Relaxed structures from a DFT study of an O vacancy near the interface of amorphous HfO2 on amorphous In3GaZn2O8

They can include metastable forms and reference structures, such as a clean host or a free molecule. Learned potentials proposed many of the starting structures, and made any amorphous part.

A reaction's end (Ga10H2Hf40In30O159Zn20, charge +2), relaxed in HSE06:
261
Lattice="11 0 0 0 11 0 0 0 26.6804" pbc="T T T"
H 8.074 1.604 0.227
O 4.365 5.687 0.243
In 1.638 9.282 0.26
O 3.397 8.263 0.646
O 4.593 0.111 0.651
Ga 0.766 4.089 0.752
O 10.489 5.445 0.934
In 9.69 1.802 1.088
O 0.284 7.872 1.14
Zn 4.897 1.938 1.188
O 7.536 9.97 1.19
O 6.998 5.255 1.46
Zn 6.82 7.328 1.485
O 8.752 7.407 1.571
In 9.586 9.407 1.775
O 0.516 2.634 1.936
O 1.915 5.072 1.933
O 0.684 10.287 1.904
In 3.641 6.494 1.999
In 4.646 9.532 1.984
Zn 7.176 0.394 2.424
In 8.865 5.316 2.364
Ga 0.695 6.473 2.361
In 1.728 1.012 2.467
O 9.215 0.394 2.576
O 3.465 2.182 2.576
O 6.368 2.245 2.566
Zn 5.951 4.105 2.575
O 5.3 7.657 2.727
O 9.124 3.258 2.841
O 3.026 10.406 3.115
O 2.107 7.354 3.179
Zn 2.989 3.9 3.332
O 4.584 5.08 3.435
O 5.73 10.639 3.538
O 10.486 5.969 3.656
In 1.454 9.17 3.753
Zn 4.254 0.854 3.92
O 10.221 9.093 3.887
Zn 7.748 2.461 4.03
In 10.926 3.518 4.071
O 0.608 1.342 4.33
O 7.87 5.647 4.258
In 9.885 0.107 4.594
In 5.684 6.62 4.681
In 9.177 7.395 4.694
O 1.798 4.046 4.798
O 7.215 8.123 4.806
O 7.94 0.684 4.972
In 6.579 9.934 5.376
O 3.428 1.331 5.541
O 7.016 3.115 5.717
O 9.736 3.705 5.7
O 3.77 6.926 5.679
O 1.773 9.235 5.785
Ga 8.024 4.687 5.899
In 1.496 1.147 6.305
In 2.564 5.288 6.285
O 4.685 9.72 6.338
O 6.272 5.554 6.36
O 10.637 0.034 6.542
O 9.826 7.938 6.564
Ga 3.304 8.475 6.557
Zn 5.461 3.598 6.913
Ga 4.208 0.408 6.959
In 7.57 1.438 7.01
Zn 0.268 9.149 7.026
O 7.405 10.365 7.23
O 5.517 1.576 7.426
O 3.8 4.275 7.532
O 8.76 5.321 7.494
O 0.968 5.533 7.513
In 10.536 3.984 7.708
O 2.679 0.273 7.933
O 0.82 2.264 7.949
Ga 9.11 7.051 7.971
O 9.057 2.308 8.086
Zn 6.338 6.059 8.196
O 2.806 8.102 8.287
In 10.27 0.577 8.593
O 6.311 4.084 8.813
O 7.501 7.564 8.759
O 0.444 9.767 8.885
Zn 1.449 6.725 9.02
In 6.999 9.657 9.115
O 10.383 7.028 9.303
Zn 2.1 1.939 9.398
Zn 5.395 1.315 9.453
In 4.292 4.463 9.583
In 2.585 9.778 9.56
O 4.976 10.385 9.592
O 7.268 1.262 9.716
O 9.01 10.045 9.749
In 7.998 3.373 9.765
O 10.018 4.238 9.81
O 3.962 2.453 9.906
O 5.259 6.408 9.859
O 2.647 5.662 10.271
Ga 10.477 8.803 10.285
O 10.409 1.198 10.536
O 1.299 8.039 10.726
O 2.305 0.445 10.767
Ga 9.79 5.911 10.794
In 6.995 7.056 11.012
In 3.777 7.183 11.149
In 8.494 0.589 11.247
O 1.639 2.959 11.211
O 7.999 5.269 11.17
O 6.611 9.066 11.169
O 9.148 7.665 11.344
In 10.599 3.031 11.586
O 3.537 9.139 11.581
Ga 5.133 10.119 11.561
O 8.504 2.703 11.771
Zn 0.739 0.383 11.852
In 3.56 1.91 11.945
O 4.046 4.066 12.111
In 2.033 4.783 12.117
O 10.794 9.691 12.107
O 5.422 0.872 12.229
O 10.876 5.237 12.174
O 5.404 6.754 12.569
In 1.335 8.342 12.8
Zn 8.057 4.218 12.901
O 8.044 10.694 13.013
In 9.122 8.803 13.099
O 10.844 1.527 13.169
O 2.607 6.604 13.19
Ga 4.99 5.089 13.265
O 2.649 1.01 13.606
O 5.204 9.847 13.682
O 6.407 4.09 13.795
O 10.71 7.507 13.87
O 1.252 3.951 13.967
Zn 5.878 8.047 14.017
O 7.736 7.74 14.103
Hf 6.385 0.385 14.206
O 9.211 4.615 14.404
Hf 10.99 5.598 14.361
Zn 3.393 10.364 14.373
Zn 9.818 0.744 14.694
Hf 1.213 2.05 14.682
O 2.238 8.774 14.699
O 4.354 5.292 15.011
O 5.244 1.919 15.087
Hf 3.182 6.984 15.325
O 8.123 0.38 15.384
O 0.546 10.991 15.405
Zn 8.303 6.715 15.562
O 10.452 2.439 15.671
O 4.913 7.989 15.717
Hf 5.859 3.881 15.755
O 1.514 5.94 15.81
O 2.505 2.365 16.232
O 5.884 10.741 16.191
O 10.027 5.945 16.251
O 7.523 2.772 16.357
Hf 9.261 3.871 16.403
O 7.022 5.401 16.389
O 3.182 10.672 16.366
Hf 1.374 9.742 16.657
Hf 4.381 1.211 16.813
O 7.674 7.917 17.072
Hf 7.856 0.888 17.293
O 2.56 7.799 17.306
O 10.861 8.261 17.33
Hf 5.879 8.937 17.267
O 4.706 3.409 17.36
O 0.175 4.101 17.576
Hf 0.645 6.366 17.613
O 9.584 10.66 17.654
Hf 2.035 3.273 17.915
O 8.689 4.617 18.213
O 5.98 1.269 18.279
O 9.252 2.02 18.306
Hf 9.114 8.79 18.308
Hf 7.116 5.978 18.354
O 5.344 7.283 18.393
O 7.31 10.049 18.488
O 1.391 10.603 18.509
O 3.398 1.85 18.673
O 2.22 5.165 18.683
O 4.668 9.758 18.771
O 0.892 2.085 19.084
Hf 3.548 8.033 19.172
Hf 10.516 0.503 19.284
Hf 5.234 2.957 19.402
Hf 10.115 3.633 19.401
O 6.151 4.699 19.442
O 10.729 5.853 19.498
O 8.394 7.154 19.456
O 1.515 7.701 19.756
O 10.164 9.377 19.936
Hf 2.62 0.545 20.056
Hf 6.232 10.959 20.119
O 6.81 2.195 20.482
Hf 1.58 5.754 20.601
O 3.703 6.566 20.563
O 4.562 1.021 20.744
O 9.907 1.938 20.743
O 8.781 4.458 20.722
O 2.979 9.583 20.764
O 0.76 0.107 21.002
O 0.571 3.978 20.993
O 7.996 10.83 21.013
O 4.321 3.676 21.103
Hf 9.368 6.335 21.094
Hf 0.776 9.025 21.206
O 2.347 1.886 21.645
O 5.859 9.577 21.655
Hf 7.49 3.442 21.838
O 0.167 6.976 21.887
Hf 0.405 2.133 22.041
O 8.05 7.577 22.011
Hf 4.434 5.509 22.15
O 6.466 5.134 22.369
O 2.327 5.646 22.49
Hf 7.995 9.525 22.452
Hf 4.096 2.177 22.626
Hf 4.066 9.23 22.635
O 10.081 9.374 22.749
O 2.014 8.616 22.873
O 8.982 5.409 23.02
O 4.147 0.158 23.222
O 6.185 2.238 23.167
O 4.728 7.333 23.187
O 8.761 2.72 23.297
O 4.105 4.067 23.583
O 0.476 0.696 23.677
Hf 7.346 6.525 23.721
O 0.381 3.254 23.78
Hf 1.392 6.894 23.765
O 7.145 8.536 24.172
O 8.432 10.885 24.197
Hf 7.442 1.684 24.525
Hf 9.766 4.277 24.512
O 3.168 1.991 24.607
Hf 10.419 10.188 24.575
O 3.994 9.237 24.799
O 0.008 5.896 24.897
O 5.821 5.864 24.919
O 2.817 6.257 25.023
O 0.544 8.479 25.207
Hf 4.02 0.207 25.311
O 6.166 0.309 25.306
Hf 1.032 1.841 25.277
O 8.492 6.157 25.42
O 7.878 3.533 25.531
Hf 3.694 4.225 25.52
Hf 4.495 7.35 25.487
Hf 7.231 9.647 25.9
O 9.232 9.052 26.044
O 2.127 0.135 26.079
O 10.588 0.576 26.136
O 10.481 3.171 26.197
O 2.032 3.466 26.279
Hf 10.041 7.115 26.292
O 5.162 3.155 26.392
H 8.126 3.181 26.397
Zn 6.417 4.782 26.387
O 6.012 8.219 26.615

A reaction's end (Ga10H2Hf40In30O159Zn20, charge +2), relaxed in HSE06:
261
Lattice="11 0 0 0 11 0 0 0 26.6804" pbc="T T T"
H 7.713 1.953 0.326
O 4.349 5.758 0.287
In 1.643 9.285 0.261
H 7.772 1.202 0.448
O 4.58 0.111 0.643
Ga 0.858 4.15 0.747
O 3.399 8.29 0.665
O 10.537 5.486 0.958
O 0.252 7.921 1.141
O 7.611 10.154 1.108
Zn 4.924 1.911 1.197
In 9.866 1.901 1.151
O 7.036 5.24 1.398
Zn 6.796 7.257 1.439
O 8.728 7.44 1.581
In 9.6 9.45 1.73
O 0.716 10.337 1.903
O 0.648 2.725 2.014
O 1.946 5.126 1.96
In 3.638 6.534 2.042
In 4.661 9.535 1.978
Zn 5.919 4.106 2.44
In 8.875 5.338 2.352
Ga 0.689 6.513 2.359
Zn 7.221 0.387 2.548
O 9.264 0.475 2.539
In 1.791 1.032 2.504
O 3.526 2.191 2.609
O 6.402 2.251 2.57
O 5.324 7.665 2.734
O 9.168 3.272 2.794
O 3.06 10.415 3.139
O 2.087 7.401 3.188
Zn 3.028 3.914 3.344
O 4.622 5.084 3.417
O 5.746 10.613 3.553
O 10.495 5.985 3.662
In 1.45 9.215 3.757
O 10.209 9.135 3.862
Zn 4.293 0.854 3.95
Zn 7.769 2.523 4.011
In 10.976 3.565 4.073
O 7.887 5.645 4.25
O 0.638 1.347 4.343
In 9.905 0.141 4.585
In 5.71 6.6 4.67
In 9.189 7.416 4.676
O 1.843 4.066 4.811
O 7.228 8.113 4.826
O 7.943 0.685 4.921
In 6.59 9.915 5.399
O 3.45 1.328 5.562
O 7.042 3.117 5.715
O 9.751 3.691 5.679
O 3.789 6.931 5.671
O 1.786 9.262 5.789
Ga 8.043 4.696 5.896
In 1.514 1.13 6.317
In 2.592 5.299 6.306
O 6.291 5.55 6.362
O 4.702 9.72 6.36
O 10.639 0.037 6.542
O 9.847 7.934 6.554
Ga 3.314 8.477 6.551
Zn 5.486 3.597 6.922
Ga 4.228 0.408 6.984
In 7.594 1.442 6.984
Zn 0.276 9.151 7.026
O 7.445 10.374 7.226
O 5.547 1.575 7.429
O 3.828 4.279 7.545
O 8.79 5.314 7.485
O 0.983 5.523 7.52
In 10.552 3.974 7.707
O 2.696 0.267 7.949
O 0.834 2.256 7.954
Ga 9.129 7.047 7.962
O 9.071 2.305 8.079
Zn 6.347 6.057 8.198
O 2.807 8.095 8.277
In 10.275 0.571 8.597
O 7.518 7.562 8.748
O 6.332 4.081 8.82
O 0.453 9.762 8.886
Zn 1.46 6.717 9.028
In 7.02 9.655 9.114
O 10.392 7.021 9.303
Zn 2.114 1.928 9.404
Zn 5.425 1.315 9.462
In 4.312 4.453 9.598
In 2.591 9.763 9.565
O 5.007 10.384 9.584
O 7.295 1.256 9.729
In 8.015 3.361 9.771
O 10.032 4.228 9.811
O 9.024 10.038 9.756
O 3.98 2.441 9.909
O 5.275 6.403 9.863
O 2.662 5.655 10.277
Ga 10.486 8.793 10.288
O 10.422 1.19 10.54
O 1.306 8.033 10.727
O 2.317 0.432 10.771
Ga 9.801 5.899 10.796
In 7.01 7.046 11.013
O 1.655 2.948 11.215
O 8.011 5.257 11.175
In 3.794 7.168 11.163
O 6.63 9.056 11.168
In 8.512 0.579 11.264
O 9.159 7.653 11.348
In 10.614 3.021 11.594
O 3.556 9.131 11.561
Ga 5.153 10.108 11.557
O 8.52 2.694 11.781
Zn 0.75 0.367 11.855
In 3.574 1.895 11.948
O 4.063 4.055 12.11
In 2.046 4.772 12.121
O 10.801 9.678 12.114
O 5.437 0.86 12.233
O 10.887 5.225 12.178
O 5.422 6.74 12.575
In 1.337 8.322 12.804
Zn 8.066 4.205 12.909
O 8.057 10.676 13.024
In 9.13 8.783 13.109
O 10.854 1.51 13.171
O 2.625 6.595 13.186
Ga 5.003 5.076 13.272
O 2.662 0.991 13.607
O 5.21 9.826 13.673
O 6.418 4.082 13.811
O 10.717 7.487 13.875
O 1.262 3.937 13.967
Zn 5.891 8.032 14.028
O 7.748 7.723 14.121
Hf 6.392 0.365 14.214
O 9.217 4.594 14.415
Hf 10.994 5.578 14.371
Zn 3.402 10.341 14.37
Zn 9.827 0.73 14.702
Hf 1.225 2.033 14.682
O 2.244 8.755 14.699
O 4.355 5.275 15.013
O 5.256 1.903 15.096
Hf 3.19 6.969 15.331
O 8.127 0.38 15.393
O 0.553 10.973 15.408
Zn 8.306 6.694 15.585
O 10.471 2.427 15.668
O 4.921 7.967 15.725
Hf 5.862 3.869 15.769
O 1.522 5.925 15.814
O 2.523 2.35 16.225
O 5.884 10.703 16.181
O 10.034 5.926 16.259
O 7.526 2.765 16.367
Hf 9.274 3.846 16.416
O 7.012 5.391 16.417
O 3.187 10.646 16.364
Hf 1.378 9.722 16.661
Hf 4.379 1.184 16.807
O 7.683 7.898 17.09
Hf 7.862 0.88 17.301
O 2.566 7.782 17.311
O 10.866 8.246 17.338
Hf 5.888 8.911 17.277
O 4.701 3.417 17.379
O 0.197 4.094 17.574
Hf 0.655 6.352 17.623
O 9.584 10.642 17.658
Hf 2.06 3.268 17.907
O 8.705 4.606 18.22
O 5.966 1.243 18.256
O 9.279 2.021 18.27
Hf 9.121 8.774 18.323
Hf 7.122 5.947 18.387
O 5.35 7.248 18.407
O 7.315 10.037 18.496
O 1.399 10.591 18.509
O 3.4 1.825 18.664
O 2.234 5.155 18.698
O 4.679 9.727 18.778
O 0.916 2.08 19.074
Hf 3.553 8.014 19.183
Hf 10.539 0.492 19.267
Hf 5.222 2.918 19.401
Hf 10.142 3.625 19.4
O 6.213 4.636 19.507
O 10.742 5.839 19.506
O 8.4 7.134 19.471
O 1.524 7.688 19.762
O 10.175 9.361 19.946
Hf 2.617 0.542 20.07
Hf 6.234 10.938 20.124
O 6.823 2.136 20.422
Hf 1.583 5.741 20.616
O 3.704 6.562 20.591
O 4.559 1.022 20.737
O 9.925 1.915 20.699
O 8.815 4.453 20.729
O 2.981 9.577 20.772
O 0.759 0.095 21.007
O 0.572 3.961 21.012
O 7.996 10.807 21.027
O 4.332 3.665 21.114
Hf 9.377 6.326 21.119
Hf 0.793 9.011 21.216
O 2.328 1.883 21.659
Hf 7.44 3.454 21.743
O 5.86 9.559 21.658
O 0.174 6.966 21.893
O 8.044 7.558 22.02
Hf 0.371 2.12 22.055
Hf 4.421 5.496 22.179
O 6.454 5.144 22.364
O 2.319 5.624 22.51
Hf 8.006 9.502 22.459
Hf 4.079 2.173 22.639
Hf 4.079 9.203 22.648
O 10.096 9.357 22.768
O 2.032 8.582 22.879
O 6.169 2.269 23.076
O 8.788 2.699 23.125
O 8.968 5.419 23.05
O 4.156 0.139 23.212
O 4.788 7.307 23.214
O 4.112 4.059 23.617
O 0.482 0.687 23.698
Hf 7.309 6.501 23.723
O 0.342 3.221 23.817
Hf 1.38 6.87 23.792
O 7.143 8.512 24.182
O 8.444 10.857 24.185
Hf 7.473 1.714 24.388
Hf 9.68 4.22 24.529
O 3.174 1.957 24.607
Hf 10.429 10.187 24.579
O 4.017 9.226 24.803
O 10.973 5.879 24.91
O 5.821 5.8 24.986
O 2.836 6.291 25.028
O 0.544 8.469 25.213
Hf 4.025 0.196 25.301
O 6.185 0.359 25.285
Hf 1.063 1.869 25.28
O 8 3.323 25.46
O 8.456 6.076 25.467
Hf 4.523 7.345 25.528
Hf 3.808 4.284 25.579
Hf 7.232 9.679 25.864
O 2.099 0.12 26.046
O 9.226 9.035 26.026
O 10.506 0.642 26.155
O 10.575 3.195 26.281
O 2.119 3.494 26.282
Zn 6.754 4.62 26.266
Hf 10.028 7.1 26.287
O 5.225 3.196 26.479
O 6.016 8.285 26.655

A reaction's end (Ga10H2Hf40In30O159Zn20, charge +2), relaxed in r2SCAN:
261
Lattice="11 0 0 0 11 0 0 0 26.6804" pbc="T T T"
O 5.996 8.31 -0.002
In 1.621 9.275 0.229
O 4.322 5.724 0.29
H 7.911 1.576 0.367
O 4.756 0.2 0.742
O 3.375 8.265 0.672
Ga 0.793 4.091 0.753
O 10.458 5.42 0.939
In 9.553 1.97 0.959
Zn 4.547 2.15 1.111
O 0.277 7.825 1.121
O 7.658 10.127 1.161
O 6.959 5.271 1.393
Zn 6.772 7.298 1.477
O 8.704 7.41 1.599
In 9.609 9.37 1.746
Zn 6.548 0.545 1.76
O 0.648 10.22 1.887
O 0.415 2.668 1.956
O 1.874 5.048 1.999
In 4.545 9.488 2.02
In 3.586 6.472 2.051
In 1.605 0.995 2.403
Zn 5.852 4.155 2.439
In 8.808 5.309 2.358
Ga 0.648 6.459 2.379
O 9.437 0.445 2.58
O 3.308 2.205 2.56
O 6.146 2.28 2.567
H 8.485 0.436 2.745
O 8.983 3.231 2.808
O 5.274 7.623 2.753
O 2.968 10.439 3.11
O 2.057 7.337 3.225
Zn 2.925 3.889 3.436
O 5.698 10.665 3.433
O 4.527 5.042 3.459
O 10.446 5.927 3.674
In 1.425 9.172 3.779
Zn 4.237 0.895 3.853
Zn 7.566 2.413 3.948
O 10.189 9.089 3.891
In 10.849 3.485 4.03
O 0.59 1.32 4.328
O 7.818 5.642 4.252
In 9.912 0.062 4.715
In 5.685 6.595 4.687
In 9.155 7.382 4.715
O 7.199 8.12 4.822
O 7.954 0.681 4.881
O 1.728 3.94 4.902
In 6.566 9.973 5.268
O 3.476 1.407 5.493
O 6.977 3.088 5.685
O 9.7 3.684 5.696
O 3.771 6.912 5.678
O 1.772 9.196 5.804
Ga 7.998 4.659 5.88
In 1.531 1.321 6.279
In 2.547 5.29 6.301
O 4.678 9.736 6.279
O 6.242 5.512 6.375
O 10.713 0.066 6.601
O 9.828 8.008 6.568
Ga 3.323 8.468 6.555
Ga 4.208 0.426 6.905
Zn 5.428 3.583 6.893
In 7.576 1.443 6.982
Zn 0.315 9.156 7.076
O 7.418 10.366 7.156
O 5.518 1.574 7.425
O 3.76 4.223 7.54
O 8.75 5.363 7.455
O 0.937 5.599 7.503
In 10.516 4.031 7.702
O 2.678 0.333 7.886
O 0.822 2.336 7.971
Ga 9.1 7.096 7.958
O 9.047 2.333 8.089
Zn 6.348 6.065 8.193
O 2.84 8.108 8.299
In 10.295 0.602 8.608
O 6.308 4.079 8.796
O 7.488 7.589 8.751
O 0.492 9.782 8.918
Zn 1.44 6.751 9.022
In 6.998 9.704 9.076
O 10.372 7.049 9.294
Zn 5.38 1.314 9.437
Zn 2.099 1.99 9.403
In 2.635 9.832 9.529
In 4.303 4.469 9.591
O 4.928 10.384 9.582
O 7.255 1.186 9.679
O 9.033 10.041 9.72
In 7.984 3.368 9.767
O 10.012 4.257 9.812
O 5.263 6.428 9.844
O 3.968 2.453 9.908
O 2.637 5.66 10.243
Ga 10.492 8.809 10.288
O 10.408 1.215 10.551
O 1.308 8.001 10.733
O 2.305 0.479 10.756
Ga 9.781 5.928 10.791
In 6.997 7.093 11.015
In 3.751 7.215 11.105
In 8.489 0.566 11.244
O 1.636 2.974 11.216
O 7.984 5.278 11.168
O 6.626 9.121 11.15
O 9.149 7.68 11.354
In 10.585 3.049 11.608
O 3.517 9.171 11.613
Ga 5.131 10.134 11.571
O 8.468 2.694 11.768
Zn 0.754 0.396 11.853
In 3.568 1.927 11.955
O 4.059 4.089 12.09
In 2.03 4.808 12.111
O 10.804 9.707 12.097
O 5.441 0.89 12.232
O 10.864 5.255 12.181
O 5.389 6.793 12.555
In 1.362 8.375 12.802
Zn 8.057 4.235 12.893
O 8.056 10.695 13.033
In 9.138 8.808 13.126
O 10.834 1.524 13.168
Ga 4.999 5.118 13.25
O 2.602 6.61 13.203
O 2.64 1.001 13.604
O 5.211 9.851 13.682
O 6.409 4.109 13.791
O 10.726 7.529 13.89
O 1.245 3.95 13.967
Zn 5.876 8.051 14.026
O 7.728 7.701 14.077
Hf 6.388 0.396 14.214
O 9.216 4.606 14.396
Hf 10.992 5.612 14.366
Zn 3.403 10.37 14.373
Zn 9.812 0.725 14.678
Hf 1.206 2.054 14.686
O 2.252 8.783 14.713
O 4.348 5.296 15.001
O 5.232 1.928 15.081
Hf 3.186 6.985 15.327
O 8.127 0.372 15.394
O 0.539 10.979 15.392
Zn 8.302 6.711 15.56
O 10.445 2.422 15.672
O 4.919 7.994 15.722
Hf 5.847 3.89 15.75
O 1.52 5.935 15.816
O 2.508 2.362 16.225
O 5.881 10.743 16.188
O 7.516 2.777 16.344
O 10.021 5.95 16.251
Hf 9.264 3.864 16.396
O 7.005 5.415 16.385
O 3.183 10.674 16.364
Hf 1.373 9.739 16.652
Hf 4.381 1.207 16.814
O 7.679 7.927 17.058
Hf 7.863 0.896 17.297
O 2.563 7.801 17.312
O 10.865 8.263 17.327
Hf 5.884 8.943 17.269
O 4.686 3.432 17.363
O 0.191 4.107 17.564
Hf 0.653 6.371 17.62
O 9.597 10.662 17.643
Hf 2.062 3.284 17.91
O 8.687 4.62 18.203
O 5.984 1.279 18.272
O 9.261 2.036 18.281
Hf 9.12 8.793 18.305
Hf 7.116 5.981 18.352
O 5.344 7.293 18.399
O 7.32 10.057 18.497
O 1.406 10.598 18.51
O 3.407 1.842 18.675
O 2.233 5.176 18.695
O 4.667 9.78 18.77
O 0.908 2.092 19.068
Hf 3.547 8.05 19.175
Hf 10.537 0.506 19.265
Hf 5.235 2.966 19.4
Hf 10.128 3.637 19.39
O 6.144 4.712 19.448
O 10.728 5.85 19.497
O 8.392 7.159 19.459
O 1.509 7.706 19.759
O 10.164 9.377 19.936
Hf 2.632 0.544 20.067
Hf 6.241 10.962 20.125
O 6.826 2.199 20.465
Hf 1.577 5.751 20.607
O 3.708 6.591 20.576
O 9.914 1.931 20.708
O 8.784 4.46 20.705
O 4.575 1.026 20.759
O 2.991 9.587 20.775
O 0.759 0.105 21.003
O 0.572 3.969 21.004
O 7.999 10.838 21.04
O 4.296 3.676 21.092
Hf 9.36 6.333 21.101
Hf 0.775 9.026 21.212
O 5.859 9.561 21.646
O 2.345 1.877 21.664
Hf 7.522 3.42 21.833
O 0.155 6.97 21.894
O 8.04 7.569 22.027
Hf 0.387 2.117 22.052
Hf 4.435 5.502 22.136
O 6.454 5.108 22.365
O 2.328 5.643 22.496
Hf 7.995 9.522 22.469
Hf 4.104 2.176 22.634
Hf 4.08 9.208 22.645
O 10.087 9.373 22.741
O 2.03 8.598 22.871
O 8.946 5.378 23.023
O 4.188 0.139 23.236
O 6.199 2.266 23.159
O 8.86 2.609 23.19
O 4.787 7.315 23.21
O 4.095 4.072 23.584
O 0.553 0.653 23.698
Hf 7.296 6.498 23.718
O 0.413 3.221 23.79
Hf 1.382 6.884 23.769
O 7.119 8.52 24.19
O 8.449 10.859 24.224
Hf 7.481 1.741 24.522
Hf 9.726 4.208 24.492
O 3.193 1.951 24.603
Hf 10.428 10.195 24.569
O 3.979 9.236 24.831
O 10.978 5.88 24.884
O 5.799 5.816 24.988
O 2.827 6.297 25.027
O 0.559 8.482 25.191
Hf 4.08 0.207 25.315
O 6.195 0.321 25.316
Hf 1.087 1.845 25.285
O 7.989 3.472 25.398
O 8.435 6.161 25.44
Hf 3.758 4.299 25.532
Hf 4.517 7.352 25.537
Hf 7.274 9.656 25.877
O 10.609 0.589 26.138
O 9.251 9.022 26.054
O 2.229 0.2 26.243
O 10.579 3.181 26.183
O 2.127 3.466 26.332
Zn 6.717 4.644 26.271
Hf 10.03 7.068 26.273
O 5.212 3.173 26.359
